Relaxed structures from a DFT study of the gas-phase ligand exchange WH2Cp2 + AlCl3 → WH2CpCl + AlCpCl2

They can include metastable forms and fragments. Learned potentials proposed many of the starting structures.

A free molecule (5 C, 1 Cl, 7 H and 1 W atoms, singlet), relaxed in ωB97X-D3(BJ):
14
pbc="F F F"
W 0.737 0.03 0.937
C -1.046 0.954 0.02
H -1.675 1.673 0.543
C 0.153 1.246 -0.738
H 0.574 2.232 -0.932
C 0.63 -0.015 -1.268
H 1.505 -0.165 -1.898
C -0.308 -1.029 -0.894
H -0.22 -2.089 -1.127
C -1.32 -0.445 -0.117
H -2.145 -0.976 0.353
Cl 2.284 0.733 2.417
H 1.249 -1.558 0.709
H -0.418 -0.592 1.994

The reactants' complex (1 Al, 10 C, 3 Cl, 12 H and 1 W atoms, singlet), relaxed in ωB97X-D3(BJ):
27
pbc="F F F"
W 0.161 0.287 0.162
C 0.905 1.117 -1.854
H 1.925 0.945 -2.191
C 0.434 2.237 -1.121
H 1.034 3.084 -0.794
C -0.945 2.039 -0.855
H -1.59 2.721 -0.304
C -1.337 0.8 -1.458
H -2.339 0.377 -1.467
C -0.195 0.226 -2.095
H -0.193 -0.642 -2.749
C 0.498 -0.885 2.115
H 1.46 -1.34 2.34
C 0.06 0.407 2.507
H 0.633 1.125 3.091
C -1.236 0.613 1.97
H -1.837 1.513 2.088
C -1.617 -0.577 1.268
H -2.569 -0.756 0.773
C -0.55 -1.521 1.365
H -0.581 -2.561 1.052
H 1.732 -0.391 -0.018
H 1.325 1.319 0.803
Al 1.068 -2.032 -0.917
Cl -0.707 -3.062 -1.619
Cl 2.387 -1.743 -2.587
Cl 2.071 -3.301 0.496

An intermediate (1 Al, 10 C, 3 Cl, 12 H and 1 W atoms, singlet), relaxed in ωB97X-D3(BJ):
27
pbc="F F F"
W -0.393 0.151 -0.379
C 0.812 1.096 -2.193
H 1.397 2.003 -2.061
C -0.565 1.042 -2.532
H -1.201 1.894 -2.763
C -0.949 -0.338 -2.562
H -1.922 -0.723 -2.861
C 0.186 -1.119 -2.205
H 0.231 -2.205 -2.191
C 1.276 -0.221 -1.962
H 2.287 -0.497 -1.666
C 0.945 -0.85 1.125
H 2.02 -0.991 0.995
C 0.338 -0.16 2.349
H 0.409 -0.792 3.259
C -1.084 -0.164 1.78
H -1.919 0.39 2.214
C -1.29 -1.392 1.073
H -2.232 -1.904 0.883
C -0.008 -1.818 0.634
H 0.19 -2.723 0.062
H -1.678 1.264 -0.248
H -1.97 -0.364 -0.607
Al 1.122 1.605 2.614
Cl 0.575 2.31 0.541
Cl 0.175 2.908 3.991
Cl 3.247 1.6 2.71
